Relaxed structures: Pnma Ni2Si(001) on P4/nmm LiOH(001)

4 cells of Ni2Si(001) on 6 of LiOH(001), with [100] along [110]; the film is strained by +0.9% and +0.5% in the plane and −0.3% along its normal. The learned potential PET-MAD placed the film on the substrate, for up to three pairs of terminations. DFT then relaxed up to 6 Å on each side of the interface, with the rest of the substrate held and the rest of the film rigid, and the same atoms of each slab alone.

The interface (60 H, 60 Li, 64 Ni, 60 O and 32 Si atoms), relaxed in r2SCAN+rVV10:
276
Lattice="3.5046 3.5046 0 -10.5137 10.5137 0 0 0 48" pbc="T T F"
H 0 1.744 7.038
H -3.505 5.248 7.038
H 0 5.248 7.038
H -7.01 8.753 7.038
H -3.505 8.753 7.038
H -7.01 12.258 7.038
O 0.003 1.748 7.994
O -3.501 5.253 7.994
O 0.003 5.253 7.994
O -7.006 8.757 7.994
O -3.501 8.757 7.994
O -7.006 12.262 7.994
Li 0.002 3.501 8.835
Li -1.751 5.254 8.834
Li 1.754 5.254 8.834
Li -3.503 7.006 8.835
Li 0.002 7.006 8.835
Li -5.255 8.759 8.834
Li -1.751 8.759 8.834
Li -7.007 10.51 8.835
Li -3.503 10.51 8.835
Li -8.76 12.263 8.834
Li -5.255 12.263 8.834
Li -7.007 14.015 8.835
O -1.749 3.502 9.678
O 1.756 3.502 9.678
O -5.253 7.006 9.678
O -1.749 7.006 9.678
O -8.758 10.511 9.678
O -5.253 10.511 9.678
H -1.763 3.493 10.637
H 1.742 3.493 10.637
H -5.268 6.997 10.637
H -1.763 6.997 10.637
H -8.772 10.502 10.637
H -5.268 10.502 10.637
H -0.009 1.746 11.114
H -3.513 5.251 11.114
H -0.009 5.251 11.114
H -7.018 8.755 11.114
H -3.513 8.755 11.114
H -7.018 12.26 11.114
O 0 1.752 12.074
O -3.505 5.257 12.074
O 0 5.257 12.074
O -7.009 8.761 12.074
O -3.505 8.761 12.074
O -7.009 12.266 12.074
Li 0 0 12.916
Li -1.752 1.752 12.916
Li 1.752 1.752 12.916
Li -3.505 3.505 12.916
Li 0 3.505 12.916
Li -5.257 5.257 12.916
Li -1.752 5.257 12.916
Li -7.009 7.009 12.916
Li -3.505 7.009 12.916
Li -8.761 8.761 12.916
Li -5.257 8.761 12.916
Li -7.009 10.514 12.916
O -1.752 3.505 13.758
O 1.752 3.505 13.758
O -5.257 7.009 13.758
O -1.752 7.009 13.758
O -8.761 10.514 13.758
O -5.257 10.514 13.758
H -1.752 3.505 14.722
H 1.752 3.505 14.722
H -5.257 7.009 14.722
H -1.752 7.009 14.722
H -8.761 10.514 14.722
H -5.257 10.514 14.722
H 0 1.752 15.197
H -3.505 5.257 15.197
H 0 5.257 15.197
H -7.009 8.761 15.197
H -3.505 8.761 15.197
H -7.009 12.266 15.197
O 0 1.752 16.16
O -3.505 5.257 16.16
O 0 5.257 16.16
O -7.009 8.761 16.16
O -3.505 8.761 16.16
O -7.009 12.266 16.16
Li 0 0 17.003
Li -1.752 1.752 17.003
Li 1.752 1.752 17.003
Li -3.505 3.505 17.003
Li 0 3.505 17.003
Li -5.257 5.257 17.003
Li -1.752 5.257 17.003
Li -7.009 7.009 17.003
Li -3.505 7.009 17.003
Li -8.761 8.761 17.003
Li -5.257 8.761 17.003
Li -7.009 10.514 17.003
O -1.752 3.505 17.845
O 1.752 3.505 17.845
O -5.257 7.009 17.845
O -1.752 7.009 17.845
O -8.761 10.514 17.845
O -5.257 10.514 17.845
H -1.752 3.505 18.809
H 1.752 3.505 18.809
H -5.257 7.009 18.809
H -1.752 7.009 18.809
H -8.761 10.514 18.809
H -5.257 10.514 18.809
H 0 1.752 19.283
H -3.505 5.257 19.283
H 0 5.257 19.283
H -7.009 8.761 19.283
H -3.505 8.761 19.283
H -7.009 12.266 19.283
O 0 1.752 20.247
O -3.505 5.257 20.247
O 0 5.257 20.247
O -7.009 8.761 20.247
O -3.505 8.761 20.247
O -7.009 12.266 20.247
Li 0 0 21.089
Li -1.752 1.752 21.089
Li 1.752 1.752 21.089
Li -3.505 3.505 21.089
Li 0 3.505 21.089
Li -5.257 5.257 21.089
Li -1.752 5.257 21.089
Li -7.009 7.009 21.089
Li -3.505 7.009 21.089
Li -8.761 8.761 21.089
Li -5.257 8.761 21.089
Li -7.009 10.514 21.089
O -1.752 3.505 21.931
O 1.752 3.505 21.931
O -5.257 7.009 21.931
O -1.752 7.009 21.931
O -8.761 10.514 21.931
O -5.257 10.514 21.931
H -1.667 3.479 22.887
H 1.795 3.549 22.889
H -5.287 6.981 22.89
H -1.837 7.077 22.886
H -5.19 10.431 22.886
H -8.787 10.602 22.887
H -3.686 8.582 23.098
H 0.279 2.034 23.161
H -3.142 4.988 23.498
H -0.409 5.492 23.549
H -7.28 9.125 23.499
H -6.774 11.857 23.549
O -3.567 8.7 24.042
O 0.094 1.847 24.085
O -3.388 5.143 24.415
O -7.123 8.878 24.416
O -0.124 5.334 24.455
O -6.932 12.142 24.454
Li -1.708 1.814 24.776
Li -1.797 8.726 24.829
Li -3.541 10.47 24.83
Li -10.452 10.558 24.774
Li -3.558 6.985 25.012
Li -5.281 8.708 25.012
Li 1.775 1.814 25.103
Li 0.061 3.527 25.105
Li -0.047 7.01 25.378
Li -5.257 12.219 25.379
O 1.879 3.631 25.567
Li -1.781 5.253 25.552
O -5.343 6.923 25.632
Li -7.014 10.485 25.553
O -1.937 7.142 26.006
O -5.125 10.329 26.007
O -1.572 3.332 26.181
O -8.934 10.695 26.18
H 2.032 3.782 26.508
H -5.371 6.896 26.604
H -1.957 2.684 26.796
H -1.765 7.713 26.77
H -9.583 10.311 26.796
H -4.553 10.502 26.771
Ni -0.574 3.894 27.936
Ni -8.374 11.694 27.936
Ni -3.123 6.48 28.016
Ni -5.787 9.145 28.016
Si 1.495 3.249 28.642
Si -1.007 5.982 28.641
Si -3.674 8.594 28.621
Si -6.286 11.261 28.641
Ni -0.273 1.481 28.934
Ni -5.517 6.751 28.926
Ni -2.9 4.135 28.952
Ni -8.133 9.369 28.951
Ni 0.784 5.129 29.715
Ni -1.827 7.818 29.744
Ni -4.45 10.441 29.744
Ni -7.139 13.052 29.715
Si -1.127 3.246 30.097
Si -3.745 5.907 30.102
Si -6.361 8.523 30.102
Si -9.022 11.141 30.097
Ni -1.562 5.44 30.826
Ni -4.178 8.09 30.833
Ni -6.828 10.707 30.826
Ni 1.049 2.803 30.859
Ni -0.701 1.053 31.396
Ni -3.32 3.686 31.395
Ni -5.936 6.332 31.386
Ni -8.582 8.949 31.395
Si 0.612 4.996 32.017
Si -2.008 7.631 32.024
Si -4.636 10.259 32.024
Si -7.272 12.879 32.017
Ni -0.997 3.388 32.383
Ni -3.618 6.023 32.382
Ni -6.246 8.651 32.382
Ni -8.881 11.272 32.383
Ni 1.522 3.275 33.257
Ni -1.108 5.902 33.251
Ni -3.731 8.535 33.252
Ni -6.364 11.158 33.251
Si -0.086 1.669 33.601
Si -2.715 4.298 33.601
Si -5.343 6.926 33.601
Si -7.971 9.554 33.601
Ni 1.225 5.601 34.243
Ni -1.404 8.23 34.243
Ni -4.032 10.858 34.243
Ni -6.661 13.487 34.243
Ni -0.529 3.85 34.861
Ni -3.158 6.478 34.861
Ni -5.786 9.107 34.861
Ni -8.415 11.735 34.861
Si 1.665 3.422 35.502
Si -0.963 6.05 35.502
Si -3.592 8.679 35.502
Si -6.22 11.307 35.502
Ni -0.219 1.519 35.876
Ni -2.848 4.148 35.876
Ni -5.476 6.776 35.876
Ni -8.105 9.405 35.876
Ni 0.789 5.169 36.706
Ni -1.839 7.798 36.706
Ni -4.468 10.426 36.706
Ni -7.096 13.054 36.706
Si -1.095 3.278 37.098
Si -3.723 5.906 37.098
Si -6.351 8.535 37.098
Si -8.98 11.163 37.098
Ni 1.1 2.847 37.725
Ni -1.529 5.475 37.725
Ni -4.157 8.104 37.725
Ni -6.786 10.732 37.725
Ni -0.646 1.102 38.288
Ni -3.275 3.73 38.288
Ni -5.903 6.359 38.288
Ni -8.532 8.987 38.288
Si 0.643 5.019 38.964
Si -1.986 7.647 38.964
Si -4.614 10.276 38.964
Si -7.243 12.904 38.964
Ni -0.929 3.446 39.392
Ni -3.558 6.074 39.392
Ni -6.186 8.703 39.392
Ni -8.815 11.331 39.392
Ni 1.515 3.263 40.182
Ni -1.113 5.891 40.182
Ni -3.742 8.52 40.182
Ni -6.37 11.148 40.182
Si -0.127 1.621 40.56
Si -2.755 4.249 40.56
Si -5.384 6.877 40.56
Si -8.012 9.506 40.56
Ni 1.234 5.609 41.019
Ni -1.395 8.238 41.019
Ni -4.023 10.866 41.019
Ni -6.652 13.494 41.019

The strained slab of Pnma Ni2Si(001) alone (64 Ni and 32 Si atoms), relaxed in r2SCAN+rVV10:
96
Lattice="3.5046 3.5046 0 -10.5137 10.5137 0 0 0 26.88" pbc="T T F"
Ni -0.557 3.825 6.976
Ni -3.187 6.455 6.975
Ni -5.814 9.081 6.976
Ni -8.444 11.712 6.975
Si 1.609 3.364 7.4
Si -1.021 5.991 7.4
Si -3.647 8.622 7.4
Si -6.279 11.247 7.4
Ni -0.272 1.483 7.813
Ni -2.901 4.111 7.813
Ni -5.529 6.74 7.813
Ni -8.158 9.368 7.812
Ni 0.789 5.173 8.595
Ni -1.839 7.801 8.595
Ni -4.468 10.43 8.595
Ni -7.096 13.058 8.595
Si -1.146 3.238 9.026
Si -3.774 5.866 9.026
Si -6.403 8.495 9.026
Si -9.031 11.123 9.026
Ni 1.08 2.835 9.675
Ni -1.548 5.463 9.675
Ni -4.177 8.092 9.675
Ni -6.805 10.72 9.675
Ni -0.682 1.073 10.277
Ni -3.31 3.702 10.277
Ni -5.939 6.33 10.277
Ni -8.567 8.959 10.277
Si 0.608 4.991 10.882
Si -2.02 7.62 10.882
Si -4.648 10.248 10.882
Si -7.277 12.877 10.882
Ni -0.992 3.392 11.28
Ni -3.62 6.021 11.28
Ni -6.249 8.649 11.28
Ni -8.878 11.277 11.28
Ni 1.514 3.268 12.123
Ni -1.114 5.896 12.123
Ni -3.743 8.525 12.123
Ni -6.371 11.153 12.123
Si -0.098 1.658 12.486
Si -2.726 4.287 12.486
Si -5.354 6.915 12.486
Si -7.983 9.544 12.486
Ni 1.213 5.591 13.128
Ni -1.415 8.219 13.128
Ni -4.044 10.848 13.128
Ni -6.672 13.476 13.128
Ni -0.541 3.839 13.746
Ni -3.169 6.468 13.746
Ni -5.798 9.096 13.746
Ni -8.426 11.725 13.746
Si 1.653 3.411 14.388
Si -0.975 6.04 14.388
Si -3.603 8.668 14.388
Si -6.232 11.296 14.388
Ni -0.231 1.509 14.761
Ni -2.859 4.137 14.761
Ni -5.488 6.766 14.761
Ni -8.116 9.394 14.761
Ni 0.778 5.158 15.591
Ni -1.851 7.787 15.591
Ni -4.479 10.415 15.591
Ni -7.108 13.044 15.591
Si -1.106 3.267 15.983
Si -3.735 5.896 15.983
Si -6.363 8.524 15.983
Si -8.991 11.153 15.983
Ni 1.088 2.836 16.61
Ni -1.54 5.465 16.61
Ni -4.169 8.093 16.61
Ni -6.797 10.722 16.61
Ni -0.658 1.091 17.173
Ni -3.286 3.72 17.173
Ni -5.915 6.348 17.173
Ni -8.543 8.976 17.173
Si 0.631 5.008 17.849
Si -1.997 7.636 17.849
Si -4.626 10.265 17.849
Si -7.254 12.893 17.849
Ni -0.941 3.435 18.277
Ni -3.569 6.063 18.277
Ni -6.198 8.692 18.277
Ni -8.826 11.32 18.277
Ni 1.503 3.252 19.067
Ni -1.125 5.881 19.067
Ni -3.753 8.509 19.067
Ni -6.382 11.138 19.067
Si -0.138 1.61 19.445
Si -2.767 4.238 19.445
Si -5.395 6.867 19.445
Si -8.024 9.495 19.445
Ni 1.222 5.598 19.904
Ni -1.406 8.227 19.904
Ni -4.035 10.855 19.904
Ni -6.663 13.484 19.904

The interface (60 H, 60 Li, 64 Ni, 60 O and 32 Si atoms), relaxed in r2SCAN+rVV10:
276
Lattice="3.5046 3.5046 0 -10.5137 10.5137 0 0 0 48" pbc="T T F"
H 0 1.744 6.991
H -3.505 5.248 6.991
H 0 5.248 6.991
H -7.01 8.753 6.991
H -3.505 8.753 6.991
H -7.01 12.258 6.991
O 0.003 1.748 7.947
O -3.501 5.253 7.947
O 0.003 5.253 7.947
O -7.006 8.757 7.947
O -3.501 8.757 7.947
O -7.006 12.262 7.947
Li 0.002 3.501 8.788
Li -1.751 5.254 8.787
Li 1.754 5.254 8.787
Li -3.503 7.006 8.788
Li 0.002 7.006 8.788
Li -5.255 8.759 8.787
Li -1.751 8.759 8.787
Li -7.007 10.51 8.788
Li -3.503 10.51 8.788
Li -8.76 12.263 8.787
Li -5.255 12.263 8.787
Li -7.007 14.015 8.788
O -1.749 3.502 9.631
O 1.756 3.502 9.631
O -5.253 7.006 9.631
O -1.749 7.006 9.631
O -8.758 10.511 9.631
O -5.253 10.511 9.631
H -1.763 3.493 10.59
H 1.742 3.493 10.59
H -5.268 6.997 10.59
H -1.763 6.997 10.59
H -8.772 10.502 10.59
H -5.268 10.502 10.59
H -0.009 1.746 11.067
H -3.513 5.251 11.067
H -0.009 5.251 11.067
H -7.018 8.755 11.067
H -3.513 8.755 11.067
H -7.018 12.26 11.067
O 0 1.752 12.027
O -3.505 5.257 12.027
O 0 5.257 12.027
O -7.009 8.761 12.027
O -3.505 8.761 12.027
O -7.009 12.266 12.027
Li 0 0 12.869
Li -1.752 1.752 12.869
Li 1.752 1.752 12.869
Li -3.505 3.505 12.869
Li 0 3.505 12.869
Li -5.257 5.257 12.869
Li -1.752 5.257 12.869
Li -7.009 7.009 12.869
Li -3.505 7.009 12.869
Li -8.761 8.761 12.869
Li -5.257 8.761 12.869
Li -7.009 10.514 12.869
O -1.752 3.505 13.711
O 1.752 3.505 13.711
O -5.257 7.009 13.711
O -1.752 7.009 13.711
O -8.761 10.514 13.711
O -5.257 10.514 13.711
H -1.752 3.505 14.675
H 1.752 3.505 14.675
H -5.257 7.009 14.675
H -1.752 7.009 14.675
H -8.761 10.514 14.675
H -5.257 10.514 14.675
H 0 1.752 15.149
H -3.505 5.257 15.149
H 0 5.257 15.149
H -7.009 8.761 15.149
H -3.505 8.761 15.149
H -7.009 12.266 15.149
O 0 1.752 16.113
O -3.505 5.257 16.113
O 0 5.257 16.113
O -7.009 8.761 16.113
O -3.505 8.761 16.113
O -7.009 12.266 16.113
Li 0 0 16.956
Li -1.752 1.752 16.956
Li 1.752 1.752 16.956
Li -3.505 3.505 16.956
Li 0 3.505 16.956
Li -5.257 5.257 16.956
Li -1.752 5.257 16.956
Li -7.009 7.009 16.956
Li -3.505 7.009 16.956
Li -8.761 8.761 16.956
Li -5.257 8.761 16.956
Li -7.009 10.514 16.956
O -1.752 3.505 17.798
O 1.752 3.505 17.798
O -5.257 7.009 17.798
O -1.752 7.009 17.798
O -8.761 10.514 17.798
O -5.257 10.514 17.798
H -1.752 3.505 18.762
H 1.752 3.505 18.762
H -5.257 7.009 18.762
H -1.752 7.009 18.762
H -8.761 10.514 18.762
H -5.257 10.514 18.762
H 0 1.752 19.236
H -3.505 5.257 19.236
H 0 5.257 19.236
H -7.009 8.761 19.236
H -3.505 8.761 19.236
H -7.009 12.266 19.236
O 0 1.752 20.2
O -3.505 5.257 20.2
O 0 5.257 20.2
O -7.009 8.761 20.2
O -3.505 8.761 20.2
O -7.009 12.266 20.2
Li 0 0 21.042
Li -1.752 1.752 21.042
Li 1.752 1.752 21.042
Li -3.505 3.505 21.042
Li 0 3.505 21.042
Li -5.257 5.257 21.042
Li -1.752 5.257 21.042
Li -7.009 7.009 21.042
Li -3.505 7.009 21.042
Li -8.761 8.761 21.042
Li -5.257 8.761 21.042
Li -7.009 10.514 21.042
O -1.752 3.505 21.884
O 1.752 3.505 21.884
O -5.257 7.009 21.884
O -1.752 7.009 21.884
O -8.761 10.514 21.884
O -5.257 10.514 21.884
H -1.759 3.495 22.844
H 1.723 3.475 22.845
H -5.242 7.025 22.845
H -1.792 7.024 22.843
H -8.773 10.509 22.844
H -5.245 10.476 22.843
H -3.646 5.243 23.217
H -7.028 8.623 23.217
H 0.312 5.147 23.281
H -3.472 8.797 23.279
H -7.124 12.576 23.281
H -0.023 1.735 23.479
O -3.513 5.234 24.169
O 0.138 5.234 24.222
O -7.035 8.754 24.169
O -3.507 8.761 24.238
O -7.036 12.405 24.222
O 0.035 1.791 24.436
Li -1.694 5.263 24.784
Li -7.008 10.572 24.787
Li -3.483 3.488 24.944
Li -8.782 8.784 24.944
Li -3.51 6.996 25.045
Li -5.273 8.758 25.044
Li -1.76 8.739 25.113
Li -3.53 10.507 25.113
Li 1.811 1.813 25.205
Li 0.058 3.567 25.204
Li 0.043 0.046 25.289
Li -1.708 1.8 25.292
O -1.71 6.918 25.722
O -5.351 10.557 25.721
O -5.256 7.011 25.887
O 1.789 3.545 25.973
O -8.636 10.544 26.05
O -1.725 3.636 26.05
H -1.639 6.62 26.639
H -5.65 10.627 26.638
H -2.259 4.182 26.655
H -8.097 10.009 26.66
H 1.676 3.434 26.925
H -5.255 7.019 26.857
Ni -1.058 3.32 28.171
Ni -8.957 11.22 28.172
Ni -3.638 6.049 28.328
Ni -6.229 8.641 28.328
Si 0.826 5.227 28.593
Si -1.759 7.92 28.614
Si -4.358 10.52 28.614
Si -7.05 13.105 28.594
Ni 1.28 3.044 29.204
Ni -1.333 5.704 29.199
Ni -3.937 8.342 29.248
Ni -6.574 10.945 29.199
Ni -0.497 1.267 29.616
Ni -3.108 3.917 29.639
Ni -8.361 9.171 29.64
Ni -5.721 6.556 29.676
Si -0.863 3.52 30.369
Si -8.758 11.415 30.37
Si -3.491 6.142 30.488
Si -6.136 8.786 30.489
Ni 0.765 5.156 30.849
Ni -7.122 13.044 30.849
Ni -1.854 7.789 30.87
Ni -4.489 10.424 30.87
Ni 0.9 2.665 31.621
Ni -1.711 5.279 31.628
Ni -4.357 7.921 31.649
Ni -6.999 10.567 31.628
Si 2.527 4.293 32
Si -0.091 6.917 32.005
Si -2.728 9.551 32.013
Si -5.362 12.187 32.005
Ni -1.407 2.976 32.63
Ni -9.303 10.873 32.631
Ni -4.042 5.597 32.671
Ni -6.683 8.238 32.671
Ni 0.34 4.729 33.295
Ni -2.291 7.354 33.298
Ni -4.924 9.986 33.298
Ni -7.548 12.618 33.295
Si 0.777 2.536 33.911
Si -1.852 5.164 33.911
Si -4.48 7.792 33.911
Si -7.109 10.421 33.911
Ni -0.843 0.932 34.284
Ni -3.471 3.561 34.284
Ni -6.1 6.189 34.284
Ni -8.728 8.818 34.284
Ni -0.963 3.437 35.122
Ni -3.592 6.066 35.122
Ni -6.22 8.694 35.122
Ni -8.848 11.322 35.122
Si 0.921 5.34 35.496
Si -1.708 7.968 35.496
Si -4.336 10.596 35.496
Si -6.964 13.225 35.496
Ni 1.355 3.139 36.138
Ni -1.273 5.767 36.138
Ni -3.901 8.396 36.138
Ni -6.53 11.024 36.138
Ni -0.393 1.39 36.709
Ni -3.021 4.019 36.709
Ni -5.65 6.647 36.709
Ni -8.278 9.276 36.709
Si -0.852 3.56 37.423
Si -3.481 6.189 37.423
Si -6.109 8.817 37.423
Si -8.738 11.446 37.423
Ni 0.791 5.204 37.749
Ni -1.838 7.832 37.749
Ni -4.466 10.461 37.749
Ni -7.095 13.089 37.749
Ni 0.914 2.699 38.576
Ni -1.714 5.328 38.576
Ni -4.343 7.956 38.576
Ni -6.971 10.585 38.576
Si 2.577 4.362 38.911
Si -0.051 6.991 38.911
Si -2.68 9.619 38.911
Si -5.308 12.248 38.911
Ni -1.376 3.039 39.769
Ni -4.005 5.667 39.769
Ni -6.633 8.296 39.769
Ni -9.262 10.924 39.769
Ni 0.344 4.762 40.147
Ni -2.284 7.39 40.147
Ni -4.913 10.019 40.147
Ni -7.541 12.647 40.147
Si 0.8 2.588 40.864
Si -1.829 5.217 40.864
Si -4.457 7.845 40.864
Si -7.085 10.474 40.864
Ni -0.87 0.917 41.069
Ni -3.498 3.545 41.069
Ni -6.127 6.174 41.069
Ni -8.755 8.802 41.069

The strained slab of Pnma Ni2Si(001) alone (64 Ni and 32 Si atoms), relaxed in r2SCAN+rVV10:
96
Lattice="3.5046 3.5046 0 -10.5137 10.5137 0 0 0 25.92" pbc="T T F"
Ni -0.998 3.397 6.576
Ni -3.626 6.025 6.576
Ni -6.255 8.654 6.576
Ni -8.883 11.282 6.576
Si 0.853 5.247 6.801
Si -1.775 7.876 6.801
Si -4.404 10.504 6.801
Si -7.033 13.133 6.801
Ni 1.304 3.07 7.484
Ni -1.324 5.699 7.484
Ni -3.953 8.327 7.484
Ni -6.581 10.956 7.484
Ni -0.477 1.288 7.886
Ni -3.106 3.917 7.887
Ni -5.734 6.545 7.887
Ni -8.363 9.174 7.887
Si -0.882 3.511 8.734
Si -3.511 6.14 8.734
Si -6.139 8.768 8.734
Si -8.768 11.397 8.734
Ni 0.768 5.162 9.092
Ni -1.86 7.791 9.092
Ni -4.489 10.419 9.092
Ni -7.117 13.048 9.092
Ni 0.899 2.665 9.898
Ni -1.729 5.293 9.898
Ni -4.358 7.921 9.898
Ni -6.986 10.55 9.898
Si 2.522 4.289 10.256
Si -0.106 6.917 10.256
Si -2.735 9.545 10.256
Si -5.363 12.174 10.256
Ni -1.429 2.967 10.92
Ni -4.057 5.595 10.92
Ni -6.686 8.223 10.92
Ni -9.314 10.852 10.92
Ni 0.328 4.721 11.548
Ni -2.3 7.349 11.548
Ni -4.929 9.978 11.548
Ni -7.557 12.606 11.548
Si 0.766 2.526 12.17
Si -1.862 5.154 12.17
Si -4.491 7.782 12.17
Si -7.119 10.411 12.17
Ni -0.854 0.922 12.543
Ni -3.482 3.551 12.543
Ni -6.111 6.179 12.543
Ni -8.739 8.808 12.543
Ni -0.974 3.427 13.381
Ni -3.602 6.056 13.381
Ni -6.231 8.684 13.381
Ni -8.859 11.312 13.381
Si 0.91 5.33 13.755
Si -1.718 7.958 13.755
Si -4.347 10.586 13.755
Si -6.975 13.215 13.755
Ni 1.345 3.129 14.397
Ni -1.283 5.757 14.397
Ni -3.912 8.386 14.397
Ni -6.54 11.014 14.397
Ni -0.404 1.38 14.967
Ni -3.032 4.009 14.967
Ni -5.66 6.637 14.967
Ni -8.289 9.266 14.967
Si -0.863 3.55 15.682
Si -3.491 6.179 15.682
Si -6.12 8.807 15.682
Si -8.748 11.436 15.682
Ni 0.78 5.194 16.008
Ni -1.848 7.822 16.008
Ni -4.477 10.451 16.008
Ni -7.105 13.079 16.008
Ni 0.903 2.689 16.835
Ni -1.725 5.318 16.835
Ni -4.354 7.946 16.835
Ni -6.982 10.575 16.835
Si 2.567 4.353 17.17
Si -0.062 6.981 17.17
Si -2.69 9.609 17.17
Si -5.319 12.238 17.17
Ni -1.387 3.029 18.028
Ni -4.015 5.657 18.028
Ni -6.644 8.286 18.028
Ni -9.272 10.914 18.028
Ni 0.334 4.752 18.406
Ni -2.295 7.38 18.406
Ni -4.923 10.009 18.406
Ni -7.552 12.637 18.406
Si 0.789 2.578 19.123
Si -1.839 5.207 19.123
Si -4.468 7.835 19.123
Si -7.096 10.464 19.123
Ni -0.88 0.907 19.328
Ni -3.509 3.535 19.328
Ni -6.137 6.164 19.328
Ni -8.766 8.792 19.328
